Relaxed surfaces of CsCuS (Cmcm)

Miller indices refer to the conventional cell with roughly a = 5.2 Å, b = 14.8 Å, c = 5.1 Å. A slab's termination, or an adsorbate's site, needn't be the most stable one. Unless it was free, the lattice is the bulk crystal's, which may come from another functional.

A (010) slab (4 Cs, 4 Cu and 4 S atoms), relaxed in r2SCAN+rVV10:
12
Lattice="5.0928 0 0 0 5.2404 0 0 0 28.2327" pbc="T T F"
Cs 1.273 0 8.27
S 3.82 2.62 8.687
Cu 2.548 2.62 10.413
Cu 5.091 2.62 10.413
S 1.273 2.62 12.138
Cs 3.82 0 12.61
Cs 1.273 2.62 15.622
S 3.82 0 16.095
Cu 0.002 0 17.819
Cu 2.545 0 17.819
S 1.273 0 19.546
Cs 3.82 2.62 19.963

A (110) slab (6 Cs, 6 Cu and 6 S atoms), relaxed in r2SCAN+rVV10:
18
Lattice="5.0928 0 0 0 7.8849 0 0 0 29.7404" pbc="T T F"
Cs 3.82 6.488 8.396
S 3.82 3.361 9.635
Cu 0.015 1.68 9.889
Cu 2.532 1.68 9.889
S 1.273 7.858 10.284
Cs 1.273 4.639 11.765
Cs 3.82 0.524 13.049
S 3.82 5.154 14.439
Cu 0 3.483 14.87
Cu 2.546 3.483 14.87
S 1.273 1.811 15.301
Cs 1.273 6.442 16.691
Cs 3.82 2.327 17.976
S 3.82 6.993 19.457
Cu 2.561 5.286 19.852
Cu 5.078 5.286 19.852
S 1.273 3.605 20.106
Cs 1.273 0.478 21.344

A (010) slab (6 Cs, 6 Cu and 6 S atoms), relaxed in r2SCAN+rVV10 with the first 6 atoms held:
18
Lattice="5.0928 0 0 0 5.2404 0 0 0 35.6695" pbc="T T F"
Cs 1.273 2.62 15.627
S 3.82 0 16.087
Cu 0 0 17.835
Cu 2.546 0 17.835
S 1.273 0 19.583
Cs 3.82 2.62 20.043
Cs 1.273 0 8.27
S 3.82 2.62 8.687
Cu 2.548 2.62 10.413
Cu 5.091 2.62 10.413
S 1.273 2.62 12.138
Cs 3.82 0 12.61
Cs 1.273 0 23.059
S 3.82 2.62 23.532
Cu 0.002 2.62 25.256
Cu 2.545 2.62 25.256
S 1.273 2.62 26.982
Cs 3.82 0 27.4
